Relaxed structures from a DFT study of Ca on Cu's site at the top of the slip by 1/6[11-2] on (111) in Cu (Fm-3m)

They can include metastable forms and reference structures, such as a clean host or a free molecule. Learned potentials proposed many of the starting structures, and made any amorphous part.

A guest at one site (CaCu131), relaxed in r2SCAN with the slip held:
132
Lattice="7.5852 -4.3793 0 0 8.7586 0 -0.5942 -0.343 22.775" pbc="T T T"
Cu 6.32 -3.65 0.983
Cu 2.529 -1.457 0.978
Cu 5.059 -1.461 0.985
Cu 1.263 0.729 0.979
Cu 3.793 0.728 0.979
Cu 6.323 0.729 0.984
Cu 0.003 2.918 0.978
Cu 2.527 2.92 0.979
Cu 5.054 2.918 0.977
Cu 1.264 5.111 0.985
Cu 3.793 5.111 0.984
Cu -0.001 7.298 0.983
Cu 5.057 -2.918 3.048
Cu 1.261 -0.731 3.035
Cu 3.795 -0.73 3.036
Cu 6.334 -0.736 3.034
Cu -0.002 1.458 3.035
Cu 2.527 1.459 3.027
Cu 5.058 1.457 3.032
Cu 6.309 3.642 3.029
Cu 1.266 3.652 3.036
Cu 3.79 3.652 3.032
Cu 0.001 5.839 3.048
Cu 2.529 5.854 3.034
Cu 3.795 -2.175 5.111
Cu 6.331 -2.193 5.113
Cu -0.031 -0.018 5.063
Cu 2.527 -0.002 5.08
Cu 5.086 -0.017 5.065
Cu 1.262 2.19 5.08
Cu 3.792 2.189 5.074
Cu 6.311 2.181 5.102
Cu 0.014 4.374 5.111
Cu 2.528 4.413 5.065
Cu 5.045 4.375 5.102
Cu 1.266 6.58 5.113
Cu 1.203 0.694 7.074
Cu 3.85 0.698 7.074
Cu 2.53 2.985 7.074
Cu 6.293 -3.668 7.155
Cu 5.081 -1.463 7.172
Cu 2.531 -1.419 7.201
Cu 6.345 0.708 7.157
Cu 0.037 2.901 7.201
Cu 5.026 2.902 7.174
Cu 1.274 5.132 7.172
Cu 3.786 5.141 7.157
Cu -0.03 7.284 7.155
Cu 1.165 -0.834 9.244
Cu -0.139 1.426 9.244
Cu 5.189 1.461 9.232
Cu 6.304 3.64 9.242
Cu 3.86 3.763 9.232
Cu 5.047 -2.906 9.251
Cu 3.863 -0.804 9.287
Cu 6.338 -0.735 9.255
Ca 2.524 1.457 9.317
Cu 1.235 3.748 9.287
Cu 0.007 5.823 9.251
Cu 2.533 5.856 9.255
Cu 4.476 -1.832 11.418
Cu 7.009 -1.797 11.389
Cu 0.669 0.387 11.403
Cu 5.712 0.384 11.384
Cu 4.454 2.572 11.389
Cu 6.99 2.579 11.375
Cu 0.652 4.793 11.418
Cu 3.188 4.755 11.384
Cu 5.729 4.764 11.375
Cu 1.949 6.969 11.389
Cu 3.241 0.318 11.576
Cu 1.896 2.648 11.576
Cu 6.988 -3.256 13.46
Cu 3.196 -1.119 13.529
Cu 5.717 -1.063 13.464
Cu 1.925 1.112 13.513
Cu 4.479 1.133 13.505
Cu 6.985 1.13 13.461
Cu 0.629 3.328 13.529
Cu 3.221 3.312 13.505
Cu 5.742 3.315 13.455
Cu 1.938 5.483 13.464
Cu 4.471 5.484 13.461
Cu 0.675 7.68 13.46
Cu 5.727 -2.528 15.525
Cu 1.931 -0.35 15.545
Cu 4.46 -0.342 15.541
Cu 6.975 -0.329 15.546
Cu 0.663 1.847 15.545
Cu 5.732 1.857 15.535
Cu 1.934 4.034 15.541
Cu 4.474 4.036 15.535
Cu 6.997 4.04 15.522
Cu 0.674 6.223 15.525
Cu 3.202 6.205 15.546
Cu 3.197 1.846 15.55
Cu 4.463 -1.804 17.592
Cu 6.988 -1.8 17.591
Cu 0.669 0.386 17.592
Cu 3.197 0.385 17.597
Cu 5.723 0.392 17.596
Cu 1.932 2.576 17.597
Cu 4.464 2.577 17.593
Cu 6.994 2.579 17.585
Cu 0.67 4.767 17.592
Cu 3.201 4.76 17.596
Cu 5.73 4.768 17.585
Cu 1.935 6.952 17.591
Cu 6.99 -3.262 19.645
Cu 3.198 -1.075 19.648
Cu 5.727 -1.072 19.648
Cu 1.933 1.116 19.647
Cu 6.992 1.118 19.645
Cu 0.668 3.307 19.648
Cu 5.727 3.307 19.646
Cu 1.935 5.496 19.648
Cu 4.464 5.496 19.645
Cu 0.67 7.684 19.645
Cu 4.462 1.118 19.651
Cu 3.199 3.305 19.651
Cu 5.727 -2.533 21.702
Cu 1.934 -0.343 21.699
Cu 4.463 -0.344 21.702
Cu 6.991 -0.341 21.703
Cu 0.67 1.846 21.699
Cu 3.197 1.846 21.702
Cu 5.728 1.846 21.702
Cu 1.934 4.037 21.702
Cu 4.462 4.037 21.702
Cu 6.991 4.036 21.699
Cu 0.67 6.226 21.702
Cu 3.2 6.225 21.703

A guest at one site (CaCu131), relaxed in r2SCAN with the slip held:
132
Lattice="7.5852 -4.3793 0 0 8.7586 0 -0.5942 -0.343 22.775" pbc="T T T"
Cu 6.319 -3.652 0.968
Cu 2.532 -1.461 0.969
Cu 5.071 -1.468 0.966
Cu 1.265 0.73 0.96
Cu 3.794 0.727 0.968
Cu 6.321 0.73 0.983
Cu 0.001 2.923 0.969
Cu 2.526 2.923 0.968
Cu 5.043 2.912 0.965
Cu 1.264 5.126 0.966
Cu 3.793 5.109 0.983
Cu -0.003 7.299 0.968
Cu 5.067 -2.927 3.045
Cu 1.264 -0.732 3.009
Cu 3.825 -0.749 2.997
Cu 6.333 -0.734 3.045
Cu -0.002 1.46 3.009
Cu 2.53 1.46 3.009
Cu 5.046 1.452 3.043
Cu 3.78 3.644 3.043
Cu 6.288 3.63 2.996
Cu 1.264 3.687 2.997
Cu -0.001 5.852 3.045
Cu 2.531 5.852 3.045
Cu -0.061 -0.035 5.001
Cu 2.589 -0.036 5
Cu 1.263 2.261 5
Cu 3.818 -2.198 5.102
Cu 6.351 -2.205 5.126
Cu 5.077 -0.017 5.1
Cu 3.762 2.172 5.123
Cu 6.295 2.18 5.098
Cu 0.006 4.405 5.102
Cu 2.524 4.405 5.1
Cu 5.035 4.362 5.098
Cu 1.266 6.603 5.126
Cu 6.205 -3.648 7.184
Cu 2.584 -1.561 7.197
Cu 5.055 -1.457 7.191
Ca 1.267 0.732 7.223
Cu 3.91 0.73 7.191
Cu 6.322 0.727 7.184
Cu 5.056 2.919 7.181
Cu -0.06 3.019 7.197
Cu 2.587 3.021 7.191
Cu 1.266 5.107 7.191
Cu 3.79 5.111 7.184
Cu -0.057 7.197 7.184
Cu 6.349 3.666 9.241
Cu 5.024 -2.903 9.266
Cu 3.756 -0.708 9.263
Cu 6.294 -0.729 9.293
Cu 5.097 1.478 9.27
Cu 1.265 3.607 9.263
Cu 3.829 3.675 9.27
Cu -0.002 5.802 9.266
Cu 2.516 5.815 9.293
Cu 1.248 -0.814 9.414
Cu -0.081 1.488 9.414
Cu 2.63 1.518 9.404
Cu 4.469 -1.797 11.394
Cu 0.676 0.39 11.448
Cu 3.194 0.359 11.444
Cu 5.722 0.402 11.403
Cu 1.908 2.587 11.444
Cu 4.451 2.57 11.395
Cu 6.997 2.581 11.379
Cu 0.678 4.768 11.394
Cu 3.209 4.755 11.403
Cu 5.733 4.769 11.379
Cu 6.972 -1.764 11.468
Cu 1.958 6.92 11.468
Cu 5.73 3.308 13.449
Cu 6.986 -3.261 13.476
Cu 3.202 -1.079 13.489
Cu 5.714 -1.059 13.483
Cu 1.934 1.117 13.49
Cu 4.463 1.122 13.469
Cu 6.994 1.12 13.457
Cu 0.666 3.313 13.489
Cu 3.203 3.304 13.469
Cu 1.94 5.477 13.483
Cu 4.467 5.497 13.457
Cu 0.669 7.68 13.476
Cu 5.724 -2.53 15.524
Cu 1.932 -0.346 15.533
Cu 4.46 -0.337 15.534
Cu 6.989 -0.339 15.53
Cu 0.667 1.846 15.533
Cu 3.2 1.848 15.53
Cu 5.729 1.849 15.517
Cu 1.938 4.031 15.534
Cu 4.466 4.036 15.517
Cu 6.989 4.035 15.523
Cu 0.671 6.222 15.524
Cu 3.201 6.222 15.53
Cu 4.463 -1.802 17.584
Cu 6.989 -1.801 17.583
Cu 0.668 0.386 17.581
Cu 3.197 0.388 17.586
Cu 5.727 0.39 17.581
Cu 1.934 2.575 17.586
Cu 4.464 2.577 17.58
Cu 6.991 2.575 17.577
Cu 0.671 4.766 17.584
Cu 3.201 4.765 17.581
Cu 5.726 4.767 17.577
Cu 1.935 6.953 17.583
Cu 6.991 -3.263 19.632
Cu 3.199 -1.074 19.637
Cu 5.727 -1.071 19.637
Cu 1.932 1.116 19.636
Cu 4.463 1.116 19.637
Cu 6.991 1.117 19.636
Cu 0.67 3.307 19.637
Cu 3.198 3.307 19.637
Cu 5.727 3.306 19.633
Cu 1.936 5.495 19.637
Cu 4.463 5.495 19.636
Cu 0.669 7.686 19.632
Cu 5.731 -2.535 21.686
Cu 1.935 -0.344 21.688
Cu 4.464 -0.344 21.694
Cu 6.991 -0.34 21.694
Cu 0.669 1.848 21.688
Cu 3.195 1.845 21.687
Cu 5.725 1.846 21.692
Cu 1.934 4.038 21.694
Cu 4.461 4.035 21.692
Cu 6.99 4.036 21.687
Cu 0.67 6.23 21.686
Cu 3.201 6.225 21.694

A guest at one site (CaCu131), relaxed in r2SCAN with the slip held:
132
Lattice="7.5852 -4.3793 0 0 8.7586 0 -0.5942 -0.343 22.775" pbc="T T T"
Cu 6.319 -3.648 0.942
Cu 2.563 -1.48 0.929
Cu 1.266 0.731 0.942
Cu 5.022 2.899 0.93
Cu 0 2.96 0.929
Cu 0 7.296 0.942
Cu 5.069 -1.464 0.979
Cu 3.782 0.722 0.979
Cu 6.319 0.743 0.979
Cu 2.516 2.915 0.979
Cu 1.266 5.122 0.979
Cu 3.803 5.101 0.979
Cu 1.33 -0.769 2.927
Cu -0.001 1.536 2.927
Cu 6.255 3.611 2.928
Cu 3.814 -0.747 3.037
Cu 6.326 -0.702 3.037
Cu 5.03 1.45 3.037
Cu 3.771 3.631 3.037
Cu 1.26 3.677 3.037
Cu 2.555 5.829 3.037
Cu 5.087 -2.937 3.061
Cu 2.498 1.442 3.06
Cu 0 5.874 3.061
Cu 3.792 -2.189 5.127
Cu 6.262 -2.088 5.128
Ca 0 0 5.13
Cu 2.645 0 5.128
Cu 5.057 0 5.127
Cu 6.263 2.088 5.126
Cu 3.793 2.19 5.127
Cu 1.322 2.291 5.128
Cu 0 4.379 5.127
Cu 2.528 4.379 5.127
Cu 4.94 4.38 5.126
Cu 1.322 6.467 5.128
Cu 5.029 -1.45 7.217
Cu 2.497 -1.442 7.194
Cu 3.815 0.747 7.215
Cu 6.326 0.701 7.215
Cu 0 2.883 7.194
Cu 2.555 2.93 7.215
Cu 5.088 2.938 7.191
Cu 1.258 5.081 7.217
Cu 3.77 5.128 7.215
Cu 6.254 -3.61 7.33
Cu 1.333 0.769 7.33
Cu 0.001 7.221 7.33
Cu 5.018 -2.904 9.331
Cu 1.268 -0.728 9.315
Cu 3.783 -0.723 9.279
Cu 6.316 -0.746 9.273
Cu 0.003 1.462 9.315
Cu 2.574 1.486 9.327
Cu 5.071 1.463 9.269
Cu 1.265 3.638 9.279
Cu 6.319 3.648 9.315
Cu 3.803 3.66 9.269
Cu -0.006 5.798 9.331
Cu 2.512 5.843 9.273
Cu 4.456 -1.788 11.419
Cu 6.983 -1.799 11.407
Cu 0.67 0.387 11.419
Cu 3.197 0.38 11.411
Cu 5.731 0.39 11.392
Cu 1.928 2.579 11.411
Cu 4.46 2.575 11.39
Cu 6.994 2.575 11.414
Cu 0.68 4.753 11.419
Cu 3.204 4.768 11.392
Cu 5.727 4.77 11.414
Cu 1.934 6.947 11.407
Cu 6.99 -3.261 13.466
Cu 3.195 -1.071 13.468
Cu 5.726 -1.07 13.463
Cu 1.936 1.118 13.466
Cu 4.464 1.118 13.455
Cu 6.992 1.115 13.461
Cu 0.67 3.302 13.468
Cu 3.2 3.307 13.455
Cu 5.725 3.305 13.46
Cu 1.937 5.494 13.463
Cu 4.461 5.498 13.461
Cu 0.671 7.684 13.466
Cu 5.726 -2.532 15.517
Cu 1.934 -0.342 15.52
Cu 4.463 -0.341 15.515
Cu 6.991 -0.343 15.518
Cu 0.671 1.846 15.52
Cu 3.2 1.847 15.516
Cu 5.727 1.845 15.513
Cu 1.936 4.036 15.515
Cu 4.461 4.037 15.513
Cu 6.99 4.036 15.515
Cu 0.67 6.224 15.517
Cu 3.198 6.226 15.518
Cu 4.463 -1.801 17.571
Cu 6.991 -1.802 17.571
Cu 0.668 0.386 17.57
Cu 3.199 0.386 17.572
Cu 5.726 0.387 17.571
Cu 1.934 2.578 17.572
Cu 4.463 2.577 17.568
Cu 6.99 2.577 17.567
Cu 0.672 4.766 17.571
Cu 3.198 4.765 17.571
Cu 5.727 4.765 17.567
Cu 1.934 6.955 17.571
Cu 6.99 -3.261 19.622
Cu 3.2 -1.074 19.628
Cu 5.727 -1.071 19.628
Cu 1.931 1.115 19.621
Cu 4.461 1.116 19.627
Cu 6.991 1.121 19.62
Cu 0.67 3.308 19.628
Cu 3.197 3.306 19.627
Cu 5.726 3.306 19.622
Cu 1.936 5.495 19.628
Cu 4.466 5.494 19.62
Cu 0.671 7.685 19.622
Cu 5.728 -2.529 21.678
Cu 1.936 -0.346 21.677
Cu 4.462 -0.343 21.692
Cu 6.991 -0.326 21.675
Cu 0.668 1.85 21.677
Cu 3.184 1.839 21.675
Cu 5.723 1.846 21.677
Cu 1.934 4.036 21.692
Cu 4.46 4.033 21.677
Cu 6.991 4.036 21.669
Cu 0.674 6.225 21.678
Cu 3.213 6.217 21.675

A guest at one site (CaCu131), relaxed in r2SCAN with the slip held:
132
Lattice="7.5852 -4.3793 0 0 8.7586 0 -0.5942 -0.343 22.775" pbc="T T T"
Cu 5.057 -1.46 0.997
Cu 7.526 -1.358 0.997
Ca 1.264 0.73 0.997
Cu 3.91 0.73 0.997
Cu 6.321 0.73 0.997
Cu 7.527 2.818 0.997
Cu 5.057 2.92 0.997
Cu 2.587 3.021 0.997
Cu 1.264 5.109 0.997
Cu 3.793 5.109 0.997
Cu 6.204 5.109 0.997
Cu 2.587 7.197 0.997
Cu 5.035 -2.903 3.088
Cu 3.763 -0.713 3.065
Cu 6.295 -0.72 3.088
Cu 5.078 1.477 3.088
Cu 1.264 3.615 3.065
Cu 3.818 3.659 3.088
Cu 6.351 3.666 3.065
Cu 0.004 5.812 3.088
Cu 2.524 5.812 3.088
Cu 1.265 -0.806 3.196
Cu -0.066 1.498 3.196
Cu 2.594 1.498 3.195
Cu 3.782 -2.186 5.146
Cu 5.047 0.008 5.146
Cu 6.332 2.194 5.147
Cu -0.002 4.368 5.146
Cu 2.53 4.367 5.146
Cu 5.066 4.387 5.147
Cu 6.287 -2.17 5.194
Cu -0.002 -0.001 5.181
Cu 2.531 -0.001 5.181
Cu 1.265 2.192 5.181
Cu 3.826 2.209 5.194
Cu 1.264 6.53 5.194
Cu 6.319 -3.647 7.221
Cu 2.528 -1.463 7.22
Cu 5.043 -1.452 7.224
Cu 1.264 0.73 7.228
Cu 3.795 0.732 7.221
Cu 6.321 0.73 7.209
Cu -0.003 2.92 7.22
Cu 2.532 2.92 7.221
Cu 5.07 2.927 7.225
Cu 1.264 5.094 7.224
Cu 3.793 5.109 7.209
Cu 0.001 7.296 7.221
Cu 5.055 -2.919 9.273
Cu 1.264 -0.731 9.276
Cu 3.789 -0.728 9.279
Cu 6.319 -0.729 9.272
Cu -0.001 1.461 9.276
Cu 2.53 1.46 9.277
Cu 5.058 1.46 9.273
Cu 1.264 3.646 9.279
Cu 3.794 3.65 9.273
Cu 6.325 3.652 9.278
Cu 0 5.837 9.273
Cu 2.528 5.837 9.272
Cu 4.463 -1.803 11.386
Cu 6.99 -1.802 11.385
Cu 0.67 0.387 11.384
Cu 3.199 0.388 11.388
Cu 5.727 0.387 11.384
Cu 1.935 2.576 11.388
Cu 4.463 2.577 11.386
Cu 6.991 2.575 11.385
Cu 0.67 4.766 11.386
Cu 3.198 4.766 11.384
Cu 5.725 4.767 11.385
Cu 1.934 6.955 11.385
Cu 6.992 -3.263 13.438
Cu 3.198 -1.073 13.44
Cu 5.727 -1.072 13.441
Cu 1.933 1.116 13.44
Cu 4.464 1.116 13.442
Cu 6.99 1.116 13.441
Cu 0.67 3.306 13.44
Cu 3.198 3.308 13.442
Cu 5.727 3.307 13.439
Cu 1.935 5.496 13.441
Cu 4.462 5.496 13.441
Cu 0.67 7.686 13.438
Cu 5.73 -2.534 15.49
Cu 1.935 -0.344 15.492
Cu 4.464 -0.344 15.497
Cu 6.991 -0.341 15.497
Cu 0.67 1.848 15.492
Cu 3.196 1.845 15.491
Cu 5.726 1.846 15.496
Cu 1.934 4.038 15.497
Cu 4.462 4.036 15.496
Cu 6.99 4.036 15.492
Cu 0.67 6.229 15.49
Cu 3.2 6.225 15.497
Cu 4.476 -1.811 17.544
Cu 6.992 -1.8 17.547
Cu 0.67 0.387 17.54
Cu 3.2 0.384 17.547
Cu 1.933 2.58 17.547
Cu 4.45 2.569 17.544
Cu 6.988 2.576 17.547
Cu 0.67 4.782 17.544
Cu 5.725 4.764 17.547
Cu 1.937 6.955 17.547
Cu 5.727 0.387 17.559
Cu 3.198 4.766 17.559
Cu 6.989 -3.261 19.588
Cu 3.232 -1.093 19.574
Cu 5.738 -1.077 19.622
Cu 1.937 1.118 19.588
Cu 4.454 1.109 19.622
Cu 6.989 1.129 19.622
Cu 0.67 3.345 19.574
Cu 3.187 3.302 19.622
Cu 5.693 3.287 19.575
Cu 1.936 5.508 19.622
Cu 4.472 5.488 19.622
Cu 0.67 7.683 19.588
Cu 2 -0.381 21.573
Cu 0.67 1.923 21.573
Cu 6.925 3.998 21.573
Cu 5.756 -2.55 21.704
Cu 4.484 -0.36 21.681
Cu 6.995 -0.316 21.681
Cu 3.169 1.83 21.704
Cu 5.701 1.837 21.681
Cu 4.441 4.019 21.681
Cu 1.93 4.063 21.681
Cu 3.224 6.216 21.681
Cu 0.67 6.26 21.704

A guest at one site (CaCu131), relaxed in r2SCAN with the slip held:
132
Lattice="7.5852 -4.3793 0 0 8.7586 0 -0.5942 -0.343 22.775" pbc="T T T"
Cu 6.347 -3.639 1.022
Cu 2.532 -1.487 1.022
Cu 5.053 -1.487 1.022
Cu 1.294 0.747 1
Cu 6.291 0.747 0.999
Cu -0.021 2.936 1.022
Cu 1.238 5.119 1.022
Cu 3.792 5.075 0.999
Cu 0.021 7.316 1.022
Cu 3.793 0.654 1.131
Cu 2.463 2.958 1.131
Cu 5.123 2.958 1.13
Cu 5.059 -2.931 3.081
Cu 3.793 -0.769 3.129
Cu 1.275 -0.726 3.081
Cu 6.31 -0.726 3.081
Cu 0.009 1.467 3.081
Cu 2.526 1.458 3.116
Cu 5.059 1.459 3.116
Cu 1.23 3.669 3.129
Cu 3.793 3.652 3.116
Cu 6.355 3.669 3.129
Cu -0.009 5.847 3.081
Cu 2.526 5.827 3.081
Cu 6.321 -2.19 5.145
Cu 1.264 6.569 5.145
Cu 3.793 -2.205 5.159
Cu 0.013 0.007 5.16
Cu 2.53 -0.003 5.156
Cu 5.056 -0.003 5.156
Cu 1.262 2.192 5.156
Cu 3.792 2.189 5.163
Cu 6.323 2.192 5.156
Cu -0.013 4.387 5.159
Cu 2.525 4.38 5.156
Cu 5.06 4.38 5.156
Cu 6.322 -3.649 7.207
Cu 2.529 -1.461 7.206
Cu 5.057 -1.461 7.206
Cu 1.267 0.731 7.212
Cu 3.793 0.729 7.21
Cu 6.318 0.732 7.212
Cu -0.001 2.92 7.206
Cu 2.528 2.92 7.21
Cu 5.058 2.92 7.211
Cu 1.263 5.11 7.206
Cu 3.793 5.106 7.212
Cu 0.001 7.299 7.207
Cu 5.057 -2.919 9.263
Cu 1.265 -0.731 9.263
Cu 3.793 -0.731 9.264
Cu 6.321 -0.731 9.263
Cu -0.001 1.461 9.263
Cu 2.529 1.46 9.264
Cu 5.056 1.46 9.266
Cu 3.793 3.649 9.266
Cu 6.321 3.65 9.266
Cu 1.264 3.65 9.264
Cu 0 5.84 9.263
Cu 2.527 5.839 9.263
Cu 4.464 -1.803 11.375
Cu 6.991 -1.803 11.375
Cu 0.67 0.387 11.372
Cu 3.198 0.388 11.372
Cu 5.727 0.386 11.374
Cu 1.935 2.576 11.372
Cu 4.462 2.576 11.374
Cu 6.992 2.575 11.375
Cu 0.67 4.767 11.375
Cu 3.198 4.767 11.374
Cu 5.726 4.767 11.375
Cu 1.934 6.956 11.375
Cu 6.99 -3.263 13.431
Cu 3.198 -1.069 13.426
Cu 5.728 -1.074 13.432
Cu 1.933 1.116 13.428
Cu 4.463 1.116 13.428
Cu 6.992 1.116 13.432
Cu 0.673 3.304 13.426
Cu 3.198 3.307 13.428
Cu 5.724 3.305 13.426
Cu 1.934 5.498 13.432
Cu 4.462 5.497 13.432
Cu 0.669 7.685 13.431
Cu 5.727 -2.533 15.493
Cu 7.004 -0.351 15.479
Cu 1.931 -0.344 15.482
Cu 4.466 -0.344 15.482
Cu 0.668 1.844 15.482
Cu 3.199 1.847 15.475
Cu 5.729 1.844 15.482
Cu 1.935 4.039 15.482
Cu 4.461 4.039 15.482
Cu 6.978 4.029 15.478
Cu 0.67 6.226 15.493
Cu 3.198 6.241 15.479
Cu 0.636 0.367 17.509
Cu 3.198 0.384 17.522
Cu 5.761 0.367 17.509
Cu 1.932 2.578 17.522
Cu 4.465 2.578 17.523
Cu 3.198 4.805 17.509
Cu 4.465 -1.791 17.557
Cu 7 -1.81 17.557
Cu 6.982 2.569 17.557
Cu 0.681 4.762 17.557
Cu 5.716 4.762 17.557
Cu 1.932 6.968 17.557
Cu 1.868 1.079 19.508
Cu 4.528 1.078 19.508
Cu 3.198 3.382 19.508
Cu 6.97 -3.28 19.616
Cu 5.753 -1.083 19.616
Cu 3.199 -1.039 19.639
Cu 7.012 1.1 19.616
Cu 0.7 3.29 19.639
Cu 5.697 3.289 19.638
Cu 1.938 5.523 19.616
Cu 4.459 5.523 19.616
Cu 0.644 7.676 19.616
Cu 5.727 -2.533 21.707
Cu 1.876 -0.444 21.706
Cu 4.521 -0.445 21.707
Cu 6.991 -0.343 21.707
Cu 0.553 1.847 21.706
Ca 3.198 1.847 21.707
Cu 5.844 1.846 21.707
Cu 6.991 4.036 21.707
Cu 1.876 4.138 21.707
Cu 4.521 4.138 21.707
Cu 0.67 6.226 21.707
Cu 3.198 6.226 21.707
